Relaxed structures from a DFT study of S substituting for Sc at the coincidence interface of Al3Sc(111) with two sheets of graphene

They can include metastable forms and reference structures, such as a clean host or a free molecule. Learned potentials proposed many of the starting structures, and made any amorphous part.

A periodic cell (Al81SSc26), relaxed in r2SCAN+rVV10:
108
Lattice="12.2402 0 0 0 12.2402 0 0 0 12.2402" pbc="T T T"
S 1.199 -0.001 0.003
Sc 4.018 0.002 0.001
Sc 8.139 0.003 0.002
Al 6.088 2.033 0.001
Al 10.237 1.997 0.003
Sc 4.06 4.097 0.002
Sc 8.127 4.08 0.001
Sc 12.187 4.124 0.001
Al 2.007 6.124 0.002
Al 6.098 6.123 0.002
Al 10.147 6.124 0.002
Sc 4.06 8.149 0.002
Sc 12.186 8.123 0.003
Sc 8.127 8.168 0.002
Al 1.986 10.033 0.007
Al 6.089 10.213 0.001
Al 10.238 10.251 0.005
Al 6.088 0.003 2.033
Al 10.237 0.003 1.998
Al 4.032 2.046 2.045
Al 8.138 2.032 2.031
Al 6.085 4.077 2.04
Al 10.163 4.083 2.045
Al 8.118 6.123 2.042
Al 6.085 8.169 2.041
Al 10.162 8.163 2.046
Al 4.031 10.2 2.047
Al 8.137 10.214 2.032
Al 12.177 2.051 2.051
Al 1.99 4.087 2.065
Al 4.047 6.123 2.05
Al 12.197 6.123 2.059
Al 1.99 8.158 2.066
Al 12.177 10.195 2.05
Al 1.983 0.001 2.214
Sc 4.061 0.003 4.097
Sc 8.127 0.003 4.078
Sc 12.184 0.003 4.126
Al 6.086 2.041 4.074
Al 10.161 2.047 4.082
Al 1.991 2.066 4.092
Sc 4.038 4.081 4.08
Sc 8.116 4.077 4.075
Sc 12.188 4.104 4.104
Al 2.002 6.123 4.089
Al 6.081 6.124 4.077
Al 10.14 6.124 4.085
Sc 12.189 8.142 4.104
Sc 4.038 8.165 4.081
Sc 8.115 8.169 4.075
Al 1.99 10.18 4.09
Al 6.085 10.205 4.074
Al 10.161 10.199 4.081
Al 2.007 0.003 6.122
Al 6.099 0.004 6.122
Al 10.146 0.003 6.123
Al 8.119 2.042 6.122
Al 4.047 2.051 6.122
Al 12.196 2.061 6.122
Al 2.002 4.089 6.122
Al 6.082 4.079 6.123
Al 10.142 4.085 6.122
Al 4.038 6.123 6.123
Al 8.112 6.124 6.122
Al 12.181 6.123 6.123
Al 2.001 8.158 6.124
Al 6.083 8.168 6.122
Al 10.142 8.161 6.122
Al 4.047 10.197 6.122
Al 8.119 10.204 6.122
Al 12.198 10.186 6.122
Sc 4.059 0.004 8.146
Sc 12.185 0.004 8.12
Sc 12.188 4.105 8.141
Sc 12.188 8.144 8.142
Sc 8.126 0.003 8.167
Al 6.085 2.041 8.169
Al 10.16 2.047 8.163
Al 1.991 2.067 8.153
Sc 4.038 4.081 8.163
Sc 8.116 4.078 8.169
Al 2.002 6.124 8.155
Al 6.081 6.124 8.166
Al 10.142 6.124 8.16
Sc 4.038 8.167 8.164
Sc 8.115 8.169 8.169
Al 1.991 10.181 8.155
Al 6.085 10.205 8.17
Al 10.16 10.2 8.162
Al 1.984 0.01 10.031
Al 6.088 0.003 10.211
Al 10.236 0.005 10.247
Al 4.03 2.047 10.197
Al 8.136 2.033 10.213
Al 12.178 2.051 10.194
Al 1.99 4.09 10.179
Al 6.084 4.077 10.203
Al 10.163 4.084 10.199
Al 4.048 6.124 10.193
Al 8.119 6.124 10.203
Al 12.198 6.124 10.185
Al 1.989 8.159 10.18
Al 6.084 8.17 10.204
Al 10.163 8.163 10.199
Al 4.031 10.2 10.197
Al 8.136 10.215 10.213
Al 12.176 10.197 10.195
Al 1.985 2.211 12.236

A periodic cell (Al54C64SSc17), relaxed in r2SCAN+rVV10 with the first 44 atoms held:
136
Lattice="8.6554 4.9972 0 -8.6554 4.9972 0 0 0 22.6063" pbc="T T T"
C -0.731 1.244 16.466
C 2.155 1.244 16.472
C -2.894 2.493 16.453
C -0.009 2.493 16.47
C 1.433 2.492 16.475
C 4.319 2.493 16.47
C -5.058 3.741 16.466
C -2.172 3.741 16.467
C -0.73 3.742 16.472
C 2.155 3.742 16.477
C 3.598 3.743 16.466
C 6.482 3.743 16.467
C -7.221 4.992 16.475
C -4.337 4.991 16.477
C -2.893 4.991 16.479
C -0.01 4.992 16.477
C 1.433 4.992 16.479
C 4.319 4.992 16.453
C 5.761 4.992 16.453
C 8.646 4.992 16.477
C -5.058 6.242 16.475
C -2.172 6.242 16.477
C -0.73 6.241 16.475
C 2.155 6.242 16.467
C 3.598 6.241 16.453
C 6.482 6.241 16.453
C -2.894 7.49 16.472
C -0.008 7.489 16.477
C 1.434 7.49 16.472
C 4.319 7.49 16.453
C -0.73 8.739 16.479
C 2.155 8.739 16.47
Al -2.2 2.061 20.087
Al 0.738 2.064 20.078
Al -6.503 4.604 20.078
Al -0.728 4.604 20.079
Al 5.04 4.607 20.087
Al -5.081 7.057 20.078
Al -2.149 7.057 20.079
Al 0.686 7.061 20.079
Al 3.625 7.058 20.087
Sc -3.615 4.575 20.22
Sc 2.155 4.575 20.22
Sc 7.925 4.575 20.22
Al -0.734 1.244 2.29
Sc 2.151 1.244 2.303
Al -5.065 3.751 2.307
Al -2.181 3.752 2.29
Al 0.711 3.753 2.293
Al 3.585 3.758 2.29
Al 6.478 3.755 2.295
Al -3.621 6.25 2.289
Sc -0.732 6.253 2.316
Al 2.147 6.252 2.315
Sc 5.028 6.255 2.304
Al 0.705 8.747 2.313
Al -2.175 2.088 4.631
Al 0.718 2.083 4.643
Al 3.59 2.093 4.63
Al 5.034 4.597 4.643
Al -6.509 4.566 4.683
Sc -3.616 4.593 4.652
Al -0.739 4.587 4.653
Sc 2.144 4.58 4.676
Sc 7.909 4.589 4.676
Al -2.181 7.088 4.651
Al 0.716 7.093 4.703
Al 3.57 7.095 4.68
Sc -0.729 2.891 6.925
Sc 5.006 2.95 6.924
Al 0.707 0.422 7.036
Al -3.572 2.911 6.998
Al 3.588 5.427 7.032
Al -5.051 5.477 7
Al 2.135 2.964 7.092
Al -2.189 5.42 7.126
Al 0.625 5.419 7.106
Al 6.501 5.392 7.088
Al -0.779 7.859 7.11
Sc 2.176 7.937 7.145
Al -4.501 4.083 9.232
Al 2.083 5.816 9.301
Al 0.288 8.92 9.31
Al -1.976 3.828 9.427
Sc -6.483 6.176 9.393
Sc 4.976 6.322 9.389
Al -3.466 6.401 9.428
Al 0.722 3.629 9.466
Al 6.369 3.836 9.473
Al -0.787 1.325 9.562
Al 3.618 3.682 9.565
S 2.281 8 10.096
C 0.067 0.063 13.148
C -2.095 1.312 13.129
C 0.788 1.313 13.137
C 2.231 1.313 13.128
C -4.261 2.562 13.143
C -1.374 2.562 13.135
C 0.067 2.562 13.139
C 2.954 2.563 13.131
C 4.396 2.562 13.137
C -3.538 3.812 13.138
C -2.096 3.811 13.134
C 0.789 3.811 13.14
C 2.231 3.811 13.141
C 5.117 3.81 13.138
C 6.56 3.81 13.14
C -5.702 5.059 13.144
C -4.259 5.06 13.139
C -1.374 5.061 13.136
C 0.068 5.061 13.142
C 2.953 5.06 13.146
C 4.395 5.058 13.135
C 7.281 5.059 13.14
C -3.538 6.309 13.134
C -2.095 6.31 13.136
C 0.789 6.309 13.15
C 5.117 6.309 13.124
C -1.374 7.558 13.141
C -6.424 3.811 13.176
C 2.232 6.309 13.162
C 0.068 7.559 13.151
C 2.953 7.558 13.175
C 0.789 8.808 13.163
Al 0.733 0.427 22.516
Al -3.621 2.886 22.517
Al 2.151 2.886 22.517
Al -5.084 5.425 22.513
Al -2.153 5.429 22.516
Al 0.688 5.428 22.52
Al 3.612 5.43 22.517
Al 6.459 5.426 22.518
Al -0.732 7.882 22.52
Sc -0.732 2.913 22.564
Sc 5.037 2.917 22.564
Sc 2.151 7.912 22.589

A periodic cell (Al54C64SSc17), relaxed in r2SCAN+rVV10 with the first 44 atoms held:
136
Lattice="8.6554 4.9972 0 -8.6554 4.9972 0 0 0 22.6063" pbc="T T T"
C -0.731 1.244 16.466
C 2.155 1.244 16.472
C -2.894 2.493 16.453
C -0.009 2.493 16.47
C 1.433 2.492 16.475
C 4.319 2.493 16.47
C -5.058 3.741 16.466
C -2.172 3.741 16.467
C -0.73 3.742 16.472
C 2.155 3.742 16.477
C 3.598 3.743 16.466
C 6.482 3.743 16.467
C -7.221 4.992 16.475
C -4.337 4.991 16.477
C -2.893 4.991 16.479
C -0.01 4.992 16.477
C 1.433 4.992 16.479
C 4.319 4.992 16.453
C 5.761 4.992 16.453
C 8.646 4.992 16.477
C -5.058 6.242 16.475
C -2.172 6.242 16.477
C -0.73 6.241 16.475
C 2.155 6.242 16.467
C 3.598 6.241 16.453
C 6.482 6.241 16.453
C -2.894 7.49 16.472
C -0.008 7.489 16.477
C 1.434 7.49 16.472
C 4.319 7.49 16.453
C -0.73 8.739 16.479
C 2.155 8.739 16.47
Al -2.2 2.061 20.087
Al 0.738 2.064 20.078
Al -6.503 4.604 20.078
Al -0.728 4.604 20.079
Al 5.04 4.607 20.087
Al -5.081 7.057 20.078
Al -2.149 7.057 20.079
Al 0.686 7.061 20.079
Al 3.625 7.058 20.087
Sc -3.615 4.575 20.22
Sc 2.155 4.575 20.22
Sc 7.925 4.575 20.22
Sc 2.153 1.247 2.303
Al -0.731 1.255 2.305
Al -5.059 3.749 2.304
Al -2.177 3.755 2.299
Al 0.719 3.751 2.313
Al 3.586 3.752 2.312
Al 6.482 3.753 2.3
Sc -0.729 6.248 2.305
Al 2.154 6.244 2.31
Sc 5.037 6.248 2.305
Al -3.618 6.251 2.305
Al 0.709 8.746 2.302
Al -2.174 2.091 4.643
Al -2.174 7.088 4.643
Al 0.708 2.084 4.664
Al 3.6 2.085 4.662
Al -6.502 4.578 4.662
Sc -3.611 4.593 4.67
Al -0.716 4.59 4.66
Sc 2.153 4.568 4.721
Al 5.023 4.59 4.658
Sc 7.917 4.593 4.669
Al 0.719 7.089 4.655
Al 3.59 7.089 4.656
Sc -0.759 2.942 6.961
Sc 5.065 2.942 6.958
Al -3.627 2.979 7.039
Al -2.168 5.44 7.03
Al 6.474 5.44 7.028
Sc 2.154 7.916 6.984
Al -0.722 7.976 7.04
Al 0.722 0.449 7.117
Al -5.073 5.448 7.116
Al 0.737 5.403 7.093
Al 3.568 5.402 7.09
Al 2.153 2.802 7.371
Al -0.763 1.231 9.31
Al -3.585 6.23 9.312
Al -5 3.825 9.373
Sc -0.747 6.348 9.358
Sc 5.052 6.35 9.358
Al 0.648 8.819 9.378
Al -2.201 3.852 9.511
Al 6.505 3.853 9.508
Al 0.517 3.96 9.531
Al 3.791 3.962 9.517
Al 2.153 6.335 9.521
S 2.156 2.445 9.942
C 0.071 0.152 13.124
C -2.092 1.401 13.115
C 0.793 1.4 13.13
C 2.235 1.401 13.14
C -1.371 2.65 13.122
C 0.071 2.65 13.129
C 4.398 2.65 13.139
C -4.258 2.651 13.116
C -6.421 3.899 13.124
C -3.536 3.899 13.121
C -2.093 3.899 13.124
C 0.793 3.899 13.14
C 2.235 3.899 13.149
C 5.12 3.899 13.133
C 6.562 3.9 13.128
C -5.7 5.149 13.126
C -4.257 5.149 13.126
C -1.371 5.149 13.135
C 0.071 5.149 13.142
C 2.955 5.148 13.14
C 4.398 5.148 13.128
C 7.284 5.148 13.123
C -3.536 6.397 13.13
C -2.093 6.398 13.134
C 0.792 6.398 13.142
C 2.234 6.398 13.136
C 5.12 6.398 13.11
C -1.371 7.647 13.133
C 0.071 7.647 13.137
C 2.955 7.647 13.125
C 0.792 8.896 13.127
C 2.956 2.65 13.15
Al 0.734 0.429 22.518
Al -3.617 2.888 22.52
Al 2.154 2.885 22.523
Al -5.079 5.425 22.519
Al -2.149 5.429 22.515
Al 0.692 5.426 22.519
Al 3.617 5.426 22.519
Al 6.46 5.428 22.516
Al -0.73 7.883 22.518
Sc -0.728 2.916 22.577
Sc 5.038 2.916 22.577
Sc 2.155 7.911 22.574

A periodic cell (Al54C64SSc17), relaxed in r2SCAN+rVV10 with the first 44 atoms held:
136
Lattice="8.6554 4.9972 0 -8.6554 4.9972 0 0 0 22.6063" pbc="T T T"
C -0.731 1.244 16.466
C 2.155 1.244 16.472
C -2.894 2.493 16.453
C -0.009 2.493 16.47
C 1.433 2.492 16.475
C 4.319 2.493 16.47
C -5.058 3.741 16.466
C -2.172 3.741 16.467
C -0.73 3.742 16.472
C 2.155 3.742 16.477
C 3.598 3.743 16.466
C 6.482 3.743 16.467
C -7.221 4.992 16.475
C -4.337 4.991 16.477
C -2.893 4.991 16.479
C -0.01 4.992 16.477
C 1.433 4.992 16.479
C 4.319 4.992 16.453
C 5.761 4.992 16.453
C 8.646 4.992 16.477
C -5.058 6.242 16.475
C -2.172 6.242 16.477
C -0.73 6.241 16.475
C 2.155 6.242 16.467
C 3.598 6.241 16.453
C 6.482 6.241 16.453
C -2.894 7.49 16.472
C -0.008 7.489 16.477
C 1.434 7.49 16.472
C 4.319 7.49 16.453
C -0.73 8.739 16.479
C 2.155 8.739 16.47
Al -2.2 2.061 20.087
Al 0.738 2.064 20.078
Al -6.503 4.604 20.078
Al -0.728 4.604 20.079
Al 5.04 4.607 20.087
Al -5.081 7.057 20.078
Al -2.149 7.057 20.079
Al 0.686 7.061 20.079
Al 3.625 7.058 20.087
Sc -3.615 4.575 20.22
Sc 2.155 4.575 20.22
Sc 7.925 4.575 20.22
Al -0.739 1.255 2.306
Sc 2.149 1.251 2.305
Al 3.588 3.749 2.303
Al 6.475 3.749 2.305
Al -5.057 3.752 2.313
Al -2.19 3.752 2.312
Al 0.706 3.754 2.3
Al -3.622 6.244 2.31
Sc -0.739 6.249 2.305
Sc 5.032 6.244 2.304
Al 2.148 6.253 2.305
Al 0.701 8.752 2.298
Al 0.702 2.092 4.644
Al 0.702 7.088 4.642
Al -2.178 2.086 4.663
Al 3.595 2.093 4.655
Al -6.495 4.591 4.659
Sc -3.626 4.569 4.722
Al -0.756 4.591 4.659
Sc 2.139 4.595 4.669
Al 5.03 4.579 4.663
Sc 7.92 4.594 4.67
Al -2.189 7.089 4.657
Al 3.586 7.082 4.666
Al 0.704 0.444 7.03
Sc -0.717 2.943 6.96
Sc 5.028 2.919 6.985
Al 2.152 2.981 7.039
Al 0.691 5.441 7.029
Sc 2.113 7.94 6.959
Al -0.754 7.977 7.04
Al -5.046 5.405 7.091
Al -2.214 5.401 7.094
Al 3.596 5.447 7.118
Al 6.456 5.448 7.116
Al -3.627 2.803 7.371
Al -0.716 1.233 9.309
Al 2.108 6.23 9.311
Sc 2.123 1.354 9.357
Al 3.519 3.821 9.374
Al 6.526 3.827 9.378
Sc -0.733 6.35 9.36
Al 0.722 3.854 9.512
Al -5.273 3.964 9.519
Al -1.994 3.962 9.533
Al -3.633 6.337 9.525
Al 0.669 8.853 9.507
S -3.637 2.449 9.942
C 0.116 0.175 13.123
C -2.048 1.424 13.126
C 0.837 1.424 13.114
C 2.28 1.425 13.112
C -4.211 2.674 13.15
C -1.327 2.673 13.124
C 0.116 2.674 13.119
C 3.002 2.675 13.116
C 4.444 2.674 13.122
C -6.375 3.923 13.136
C -3.49 3.923 13.146
C -2.048 3.923 13.135
C 0.838 3.923 13.123
C 2.28 3.924 13.121
C 5.166 3.923 13.12
C 6.608 3.923 13.124
C -5.653 5.171 13.129
C -4.211 5.172 13.138
C -1.326 5.173 13.136
C 0.116 5.173 13.133
C 3.002 5.172 13.124
C 4.444 5.173 13.124
C 7.329 5.172 13.122
C -3.49 6.422 13.131
C -2.047 6.422 13.136
C 0.838 6.421 13.135
C 2.28 6.422 13.131
C 5.165 6.421 13.137
C -1.326 7.671 13.133
C 0.116 7.671 13.135
C 3.002 7.671 13.14
C 0.838 8.92 13.13
Al 0.732 0.432 22.515
Al -3.619 2.886 22.524
Al 2.151 2.886 22.518
Al -5.082 5.426 22.519
Al -2.156 5.427 22.519
Al 0.686 5.428 22.515
Al 3.615 5.426 22.52
Al 6.459 5.425 22.52
Al -0.735 7.885 22.52
Sc -0.735 2.917 22.577
Sc 5.037 2.913 22.574
Sc 2.153 7.914 22.576

A periodic cell (Al54C64SSc17), relaxed in r2SCAN+rVV10 with the first 44 atoms held:
136
Lattice="8.6554 4.9972 0 -8.6554 4.9972 0 0 0 22.6063" pbc="T T T"
C -0.731 1.244 16.466
C 2.155 1.244 16.472
C -2.894 2.493 16.453
C -0.009 2.493 16.47
C 1.433 2.492 16.475
C 4.319 2.493 16.47
C -5.058 3.741 16.466
C -2.172 3.741 16.467
C -0.73 3.742 16.472
C 2.155 3.742 16.477
C 3.598 3.743 16.466
C 6.482 3.743 16.467
C -7.221 4.992 16.475
C -4.337 4.991 16.477
C -2.893 4.991 16.479
C -0.01 4.992 16.477
C 1.433 4.992 16.479
C 4.319 4.992 16.453
C 5.761 4.992 16.453
C 8.646 4.992 16.477
C -5.058 6.242 16.475
C -2.172 6.242 16.477
C -0.73 6.241 16.475
C 2.155 6.242 16.467
C 3.598 6.241 16.453
C 6.482 6.241 16.453
C -2.894 7.49 16.472
C -0.008 7.489 16.477
C 1.434 7.49 16.472
C 4.319 7.49 16.453
C -0.73 8.739 16.479
C 2.155 8.739 16.47
Al -2.2 2.061 20.087
Al 0.738 2.064 20.078
Al -6.503 4.604 20.078
Al -0.728 4.604 20.079
Al 5.04 4.607 20.087
Al -5.081 7.057 20.078
Al -2.149 7.057 20.079
Al 0.686 7.061 20.079
Al 3.625 7.058 20.087
Sc -3.615 4.575 20.22
Sc 2.155 4.575 20.22
Sc 7.925 4.575 20.22
Al -0.732 1.263 2.302
Sc 2.148 1.261 2.308
Al -5.067 3.753 2.332
Al -2.188 3.753 2.302
Al 0.71 3.761 2.299
Al 3.599 3.754 2.302
Al 6.484 3.753 2.301
Al -3.626 6.248 2.302
Sc -0.742 6.249 2.271
Sc 5.038 6.249 2.307
Al 2.152 6.252 2.307
Al 0.708 8.754 2.308
Al -0.733 4.605 4.643
Sc 2.179 4.571 4.643
Sc 7.918 4.628 4.645
Al -2.16 7.086 4.648
Al 0.74 7.109 4.639
Al -2.196 2.104 4.684
Al 0.715 2.1 4.686
Al -6.515 4.549 4.74
Sc -3.608 4.6 4.669
Al 5.045 4.593 4.686
Al -5.06 7.07 4.684
Al 3.552 7.101 4.737
Al 0.751 5.332 6.924
Al -0.786 8.024 6.934
Al 0.742 0.439 7.048
Sc -0.741 2.964 7.021
Al -2.204 5.411 7.037
Al 3.617 5.456 7.048
Sc -3.59 7.906 7.023
Al -3.699 2.946 7.075
Al 2.183 2.982 7.074
Al -5.091 5.354 7.074
Al 6.536 5.434 7.073
S 1.281 7.408 7.84
Sc -0.686 6.294 9.28
Sc 2.178 1.314 9.389
Sc 5.09 6.263 9.391
Al -0.695 1.278 9.477
Al -5.049 3.774 9.506
Al -2.201 3.791 9.478
Al 0.783 3.819 9.485
Al 3.615 3.796 9.475
Al 6.564 3.801 9.476
Al -3.608 6.233 9.481
Al 2.216 6.239 9.84
Al 0.71 8.837 9.825
C -2.092 1.269 13.133
C 0.792 1.269 13.138
C -4.257 2.52 13.139
C -1.371 2.518 13.141
C 0.071 2.519 13.144
C 2.957 2.519 13.135
C -3.535 3.768 13.144
C -2.093 3.768 13.146
C 2.234 3.768 13.15
C 5.121 3.767 13.142
C -5.698 5.016 13.141
C -4.256 5.017 13.145
C 4.398 5.016 13.136
C 7.284 5.016 13.148
C -6.421 6.266 13.13
C -3.535 6.266 13.146
C 5.12 6.266 13.126
C -4.256 7.515 13.141
C -6.42 3.767 13.158
C 0.792 3.768 13.154
C -8.585 5.017 13.152
C -1.371 5.017 13.158
C 0.071 5.017 13.168
C 2.956 5.016 13.151
C -2.093 6.266 13.157
C 0.791 6.266 13.177
C 2.234 6.266 13.163
C -1.371 7.515 13.166
C 0.07 7.514 13.178
C 2.957 7.516 13.157
C -2.093 8.764 13.152
C 0.792 8.764 13.163
Al 0.736 0.433 22.516
Al -3.62 2.887 22.521
Al 2.154 2.888 22.515
Al -5.085 5.428 22.518
Al -2.156 5.428 22.509
Al 0.692 5.431 22.509
Al 3.618 5.431 22.517
Al 6.459 5.431 22.515
Al -0.729 7.887 22.513
Sc -0.733 2.92 22.581
Sc 5.04 2.917 22.581
Sc 2.155 7.917 22.595

A slab (Al54C64SSc17), relaxed in r2SCAN+rVV10 with the first 44 atoms held:
136
Lattice="8.6554 4.9972 0 -8.6554 4.9972 0 0 0 32.02" pbc="T T F"
C -2.894 2.493 9.842
C 4.319 4.992 9.841
C 5.761 4.992 9.842
C 3.598 6.241 9.842
C 6.482 6.241 9.841
C 4.319 7.49 9.841
C -0.731 1.244 9.855
C 2.155 1.244 9.86
C -0.009 2.493 9.859
C 1.433 2.492 9.864
C 4.319 2.493 9.859
C -5.058 3.741 9.855
C -2.172 3.741 9.856
C -0.73 3.742 9.86
C 2.155 3.742 9.866
C 3.598 3.743 9.855
C 6.482 3.743 9.856
C -7.221 4.992 9.864
C -4.337 4.991 9.866
C -2.893 4.991 9.867
C -0.01 4.992 9.865
C 1.433 4.992 9.867
C 8.646 4.992 9.866
C -5.058 6.242 9.864
C -2.172 6.242 9.865
C -0.73 6.241 9.863
C 2.155 6.242 9.856
C -2.894 7.49 9.86
C -0.008 7.489 9.865
C 1.434 7.49 9.86
C -0.73 8.739 9.867
C 2.155 8.739 9.859
Al -2.2 2.061 13.476
Al 0.738 2.064 13.467
Al -6.503 4.604 13.467
Al -0.728 4.604 13.467
Al 5.04 4.607 13.476
Al -5.081 7.057 13.467
Al -2.149 7.057 13.467
Al 0.686 7.061 13.467
Al 3.625 7.058 13.476
Sc -3.615 4.575 13.609
Sc 2.155 4.575 13.609
Sc 7.925 4.575 13.609
C 0.215 0.363 6.481
C -1.949 1.612 6.48
C 0.935 1.612 6.481
C 2.378 1.612 6.481
C -4.113 2.861 6.48
C -1.229 2.861 6.481
C 0.215 2.861 6.481
C 3.099 2.861 6.481
C 4.542 2.861 6.481
C -6.277 4.111 6.481
C -3.392 4.11 6.481
C -1.949 4.111 6.481
C 0.935 4.11 6.481
C 2.378 4.111 6.481
C 5.263 4.11 6.48
C 6.706 4.111 6.48
C -5.556 5.359 6.481
C -4.113 5.36 6.481
C -1.229 5.359 6.481
C 0.215 5.36 6.481
C 3.099 5.359 6.48
C 4.542 5.36 6.479
C 7.427 5.359 6.48
C -3.392 6.609 6.481
C -1.949 6.609 6.481
C 0.935 6.609 6.481
C 2.378 6.609 6.48
C 5.263 6.609 6.479
C -1.229 7.858 6.481
C 0.215 7.858 6.481
C 3.099 7.858 6.48
C 0.935 9.107 6.481
Al 0.734 0.427 15.909
Al -3.619 2.887 15.91
Al 2.152 2.887 15.911
Al -5.083 5.425 15.906
Al -2.152 5.429 15.909
Al 0.689 5.428 15.913
Al 3.614 5.431 15.91
Al 6.46 5.426 15.912
Al -0.731 7.882 15.913
Sc -0.731 2.914 15.959
Sc 5.038 2.917 15.959
Sc 2.152 7.912 15.984
Al -0.732 1.246 18.295
Sc 2.153 1.244 18.305
Al -5.062 3.752 18.31
Al -2.179 3.752 18.295
Al 0.712 3.753 18.298
Al 3.587 3.758 18.295
Al 6.479 3.755 18.3
Al -3.619 6.252 18.294
Sc -0.731 6.253 18.319
Al 2.149 6.251 18.318
Sc 5.03 6.256 18.307
Al 0.704 8.749 18.316
Al -2.171 2.089 20.639
Al 3.594 2.095 20.637
Al 0.718 2.086 20.65
Al -6.507 4.569 20.688
Sc -3.615 4.594 20.663
Al -0.737 4.587 20.662
Sc 2.147 4.583 20.686
Al 5.038 4.595 20.65
Sc 7.912 4.589 20.687
Al -2.18 7.088 20.66
Al 0.717 7.093 20.707
Al 3.573 7.095 20.684
Sc -0.727 2.891 22.944
Sc 5.007 2.95 22.942
Al 0.709 0.421 23.045
Al -3.572 2.916 23.01
Al 3.588 5.43 23.041
Al -5.048 5.474 23.011
Al 2.137 2.971 23.099
Al -2.185 5.422 23.141
Al 0.629 5.424 23.12
Al 6.506 5.39 23.097
Al -0.773 7.86 23.127
Sc 2.178 7.938 23.131
Al -4.54 4.062 25.258
Al 2.09 5.846 25.323
Al 0.318 8.914 25.334
Al -1.999 3.81 25.433
Sc -6.485 6.197 25.381
Sc 4.991 6.312 25.378
Al -3.49 6.391 25.435
Al 0.719 3.649 25.472
Al 6.384 3.824 25.482
Al -0.776 1.324 25.597
Al 3.623 3.695 25.601
S 2.277 7.997 26.27

A slab (Al54C64SSc17), relaxed in r2SCAN+rVV10 with the first 44 atoms held:
136
Lattice="8.6554 4.9972 0 -8.6554 4.9972 0 0 0 32.02" pbc="T T F"
C -2.894 2.493 9.842
C 4.319 4.992 9.841
C 5.761 4.992 9.842
C 3.598 6.241 9.842
C 6.482 6.241 9.841
C 4.319 7.49 9.841
C -0.731 1.244 9.855
C 2.155 1.244 9.86
C -0.009 2.493 9.859
C 1.433 2.492 9.864
C 4.319 2.493 9.859
C -5.058 3.741 9.855
C -2.172 3.741 9.856
C -0.73 3.742 9.86
C 2.155 3.742 9.866
C 3.598 3.743 9.855
C 6.482 3.743 9.856
C -7.221 4.992 9.864
C -4.337 4.991 9.866
C -2.893 4.991 9.867
C -0.01 4.992 9.865
C 1.433 4.992 9.867
C 8.646 4.992 9.866
C -5.058 6.242 9.864
C -2.172 6.242 9.865
C -0.73 6.241 9.863
C 2.155 6.242 9.856
C -2.894 7.49 9.86
C -0.008 7.489 9.865
C 1.434 7.49 9.86
C -0.73 8.739 9.867
C 2.155 8.739 9.859
Al -2.2 2.061 13.476
Al 0.738 2.064 13.467
Al -6.503 4.604 13.467
Al -0.728 4.604 13.467
Al 5.04 4.607 13.476
Al -5.081 7.057 13.467
Al -2.149 7.057 13.467
Al 0.686 7.061 13.467
Al 3.625 7.058 13.476
Sc -3.615 4.575 13.609
Sc 2.155 4.575 13.609
Sc 7.925 4.575 13.609
C 0.117 0.175 6.479
C -2.047 1.424 6.477
C 0.837 1.423 6.479
C 2.28 1.424 6.479
C -4.211 2.673 6.477
C -1.327 2.673 6.478
C 0.117 2.673 6.479
C 3.001 2.673 6.479
C 4.444 2.673 6.479
C -6.375 3.922 6.479
C -3.491 3.922 6.478
C -2.047 3.922 6.479
C 0.837 3.922 6.479
C 2.28 3.922 6.479
C 5.165 3.922 6.478
C 6.608 3.922 6.478
C -5.654 5.171 6.479
C -4.211 5.172 6.479
C -1.327 5.171 6.479
C 0.117 5.172 6.479
C 3.001 5.171 6.478
C 4.444 5.172 6.477
C 7.329 5.171 6.478
C -3.491 6.421 6.479
C -2.047 6.421 6.479
C 0.837 6.421 6.479
C 2.28 6.421 6.478
C 5.165 6.421 6.476
C -1.327 7.67 6.479
C 0.117 7.67 6.479
C 3.001 7.67 6.478
C 0.837 8.919 6.479
Al 0.731 0.432 15.909
Al -3.618 2.885 15.914
Al 2.153 2.887 15.909
Al -5.082 5.427 15.909
Al -2.152 5.428 15.909
Al 0.689 5.427 15.91
Al 3.617 5.427 15.912
Al 6.46 5.426 15.913
Al -0.733 7.885 15.91
Sc -0.733 2.916 15.97
Sc 5.038 2.914 15.969
Sc 2.153 7.914 15.97
Al -0.736 1.254 18.306
Sc 2.149 1.256 18.304
Al -5.06 3.753 18.306
Al -2.181 3.754 18.305
Al 0.709 3.757 18.306
Al 3.588 3.755 18.306
Al 6.48 3.754 18.308
Sc 5.035 6.247 18.314
Al -3.62 6.252 18.303
Sc -0.734 6.253 18.305
Al 2.151 6.251 18.305
Al 0.703 8.755 18.303
Al -2.183 2.093 20.676
Al 0.701 2.091 20.661
Al 3.588 2.095 20.661
Al -6.5 4.588 20.659
Sc -3.622 4.591 20.674
Al -0.744 4.588 20.659
Sc 2.148 4.599 20.683
Al 5.034 4.58 20.674
Sc 7.917 4.598 20.682
Al -2.175 7.09 20.662
Al 0.711 7.088 20.658
Al 3.597 7.09 20.677
Al 0.709 0.419 23.039
Sc -0.733 2.927 22.995
Sc 5.032 2.906 22.987
Al 2.147 2.955 23.047
Al 0.697 5.417 23.038
Sc 2.139 7.924 22.995
Al -0.741 7.953 23.047
Al -3.623 2.891 23.113
Al -5.034 5.398 23.061
Al -2.217 5.395 23.062
Al 3.617 5.445 23.18
Al 6.443 5.446 23.177
Sc 2.151 1.26 25.345
Sc -0.75 6.257 25.346
Al -0.68 1.166 25.359
Al 3.49 3.747 25.379
Al 2.084 6.165 25.359
Al -2.089 8.749 25.376
Al -5.103 3.803 25.52
Al -2.152 3.803 25.521
Al 0.681 3.759 25.533
Al -3.627 6.291 25.495
Al 0.721 8.756 25.534
S -3.629 2.591 26.725
